Relaxed surfaces of Hg3CuGaTe5 (C2221)

Miller indices refer to the conventional cell with roughly a = 6.3 Å, b = 32.1 Å, c = 6.3 Å. A slab's termination, or an adsorbate's site, needn't be the most stable one. Unless it was free, the lattice is the bulk crystal's, which may come from another functional.

A (010) slab (2 Cu, 2 Ga, 6 Hg and 10 Te atoms), relaxed in r2SCAN+rVV10 with the first 10 atoms held:
20
Lattice="6.2657 0 0 0 6.2675 0 0 0 30.1746" pbc="T T F"
Te 4.68 3.183 12.268
Te 1.586 6.218 12.268
Ga 0 1.567 13.662
Cu 3.133 4.701 13.678
Te 1.602 3.152 15.073
Te 4.664 6.249 15.073
Hg 3.133 1.567 16.83
Hg 0 4.701 16.789
Te 1.531 0.019 18.545
Te 4.735 3.115 18.545
Hg 0 1.567 8.591
Te 1.869 3.413 8.74
Te 4.396 5.988 8.74
Hg 3.133 1.567 10.543
Hg 0 4.701 10.481
Ga 3.133 4.701 19.939
Cu 0 1.567 20.049
Te 4.413 0.255 21.461
Te 1.853 2.879 21.461
Hg 0 4.701 21.77

A (010) slab (2 Cu, 2 Ga, 6 Hg and 10 Te atoms), relaxed in r2SCAN+rVV10:
20
Lattice="6.2657 0 0 0 6.2675 0 0 0 30.2209" pbc="T T F"
Hg 0 1.567 8.459
Te 1.816 3.435 8.759
Te 4.45 5.966 8.759
Cu 3.133 1.567 10.14
Ga 0 4.701 10.307
Te 1.537 0.133 11.667
Te 4.729 3.001 11.667
Hg 3.133 4.701 13.194
Hg 0 1.567 13.594
Te 4.551 0 15.11
Te 1.715 3.134 15.11
Hg 0 4.701 16.627
Hg 3.133 1.567 17.027
Te 4.729 3.267 18.554
Te 1.537 6.134 18.554
Ga 0 1.567 19.914
Cu 3.133 4.701 20.08
Te 4.45 0.302 21.461
Te 1.816 2.832 21.461
Hg 0 4.701 21.762

A (150) slab (6 Cu, 6 Ga, 18 Hg and 30 Te atoms), relaxed in r2SCAN+rVV10:
60
Lattice="6.2675 0 0 0 22.3923 0 0 0 25.7882" pbc="T T F"
Te 0.271 0.76 6.806
Te 6.217 5.601 6.842
Te 0.212 14.349 7.153
Te 6.137 10.184 7.261
Te 6.032 19.057 7.29
Hg 1.187 3.224 7.652
Hg 1.202 7.792 7.913
Cu 1.174 21.071 7.91
Hg 1.222 16.866 8.028
Ga 1.254 12.17 8.064
Hg 4.735 0.912 8.842
Hg 4.846 5.496 9.27
Hg 4.748 14.531 9.386
Cu 4.838 9.997 9.491
Te 3.136 21.078 9.504
Te 3.238 3.229 9.555
Te 3.296 12.1 9.624
Ga 4.79 19.023 9.59
Te 3.302 7.924 9.697
Te 3.245 16.834 9.888
Te 6.212 1.151 11.507
Te 0.116 9.963 11.581
Te 0.188 18.873 11.667
Te 0.023 5.72 11.767
Ga 1.668 7.791 11.804
Te 0.064 14.682 11.823
Cu 1.633 16.729 11.931
Hg 1.626 21.382 11.933
Hg 1.592 3.351 11.96
Hg 1.59 12.349 11.969
Hg 4.724 10.043 13.819
Hg 4.726 19.041 13.828
Hg 4.759 1.01 13.855
Cu 4.767 5.663 13.857
Te 3.197 7.71 13.965
Ga 4.802 14.602 13.984
Te 3.156 16.672 14.021
Te 3.322 3.519 14.122
Te 3.25 12.429 14.207
Te 3.078 21.241 14.281
Te 0.112 5.558 15.901
Te 0.168 14.469 16.091
Ga 1.656 3.369 16.198
Te 0.162 10.292 16.165
Te 0.104 19.163 16.233
Te 0.002 1.314 16.284
Cu 1.704 12.395 16.297
Hg 1.614 7.861 16.402
Hg 1.712 16.896 16.518
Hg 1.601 21.48 16.946
Ga 4.387 10.223 17.724
Hg 4.355 5.527 17.761
Cu 4.308 1.321 17.878
Hg 4.335 14.6 17.876
Hg 4.321 19.168 18.136
Te 2.898 3.335 18.498
Te 3.003 12.208 18.527
Te 3.345 8.043 18.635
Te 3.083 16.791 18.947
Te 3.405 21.632 18.983

A (101) slab (10 Cu, 10 Ga, 30 Hg and 50 Te atoms), relaxed in r2SCAN+rVV10:
100
Lattice="8.8623 0 0 0 32.0029 0 0 0 23.2206" pbc="T T F"
Te 7.751 3.552 6.85
Te 3.33 15.842 6.816
Te 3.286 3.524 6.907
Te 3.323 9.717 6.91
Te 7.746 9.723 6.908
Te 7.752 15.972 6.87
Te 7.75 22.117 6.946
Te 3.352 28.488 6.975
Te 7.69 28.553 7.22
Te 3.32 22.295 7.27
Cu 1.082 4.534 7.72
Ga 5.517 4.574 7.715
Cu 5.533 10.709 7.723
Ga 1.105 10.792 7.746
Hg 1.178 17.293 7.721
Hg 5.471 17.315 7.715
Hg 0.912 23.654 7.849
Hg 5.728 23.656 7.847
Hg 1.19 29.917 7.754
Hg 5.366 30.061 7.843
Hg 3.379 1.901 9.215
Hg 7.935 2.108 9.237
Hg 3.357 14.429 9.229
Hg 7.716 14.42 9.173
Cu 7.751 20.975 9.243
Te 1.143 0.183 9.326
Hg 3.32 8.188 9.268
Hg 7.745 8.212 9.274
Cu 3.318 27.376 9.283
Te 5.669 0.274 9.401
Te 1.093 6.425 9.391
Te 5.538 12.624 9.366
Te 1.037 19.48 9.389
Te 5.607 19.478 9.408
Ga 3.322 20.865 9.443
Te 1.167 25.88 9.435
Te 5.456 25.866 9.45
Te 5.539 6.426 9.519
Te 1.102 12.679 9.515
Ga 7.737 27.255 9.481
Te 7.763 22.268 11.498
Te 3.323 28.72 11.501
Te 3.339 3.557 11.576
Te 7.739 3.557 11.644
Cu 5.539 4.928 11.61
Ga 1.108 5.033 11.61
Te 3.305 9.812 11.603
Te 7.773 9.812 11.618
Cu 1.108 11.189 11.61
Ga 5.539 11.269 11.61
Te 3.307 15.97 11.625
Te 7.771 15.97 11.596
Hg 1.108 17.725 11.61
Hg 5.539 17.681 11.61
Hg 5.539 24.02 11.61
Hg 1.108 24.051 11.61
Hg 1.108 30.511 11.61
Hg 5.539 30.503 11.61
Te 3.316 22.268 11.723
Te 7.756 28.72 11.72
Te 5.54 6.426 13.702
Te 1.114 12.679 13.705
Ga 3.342 27.255 13.739
Te 5.41 0.274 13.82
Te 1.123 6.425 13.829
Te 1.179 19.48 13.832
Te 5.472 19.478 13.813
Ga 7.757 20.865 13.778
Te 1.049 25.88 13.786
Te 5.622 25.866 13.771
Te 1.073 0.183 13.895
Hg 3.333 8.212 13.946
Te 5.541 12.624 13.854
Cu 7.761 27.376 13.938
Hg 7.699 1.901 14.006
Hg 3.143 2.108 13.984
Hg 7.759 8.188 13.953
Hg 3.362 14.42 14.048
Hg 7.722 14.429 13.991
Cu 3.327 20.975 13.978
Hg 1.304 23.654 15.372
Hg 5.35 23.656 15.373
Hg 5.712 30.061 15.378
Cu 1.134 4.534 15.501
Ga 5.562 4.574 15.505
Cu 5.545 10.709 15.497
Ga 1.111 10.792 15.475
Hg 1.038 17.293 15.499
Hg 5.607 17.315 15.506
Hg 1.026 29.917 15.467
Te 7.758 22.295 15.951
Te 3.388 28.553 16.001
Te 7.727 28.488 16.245
Te 7.793 3.524 16.313
Te 3.332 9.723 16.313
Te 7.755 9.717 16.311
Te 3.329 22.117 16.275
Te 3.327 3.552 16.371
Te 7.748 15.842 16.405
Te 3.327 15.972 16.35
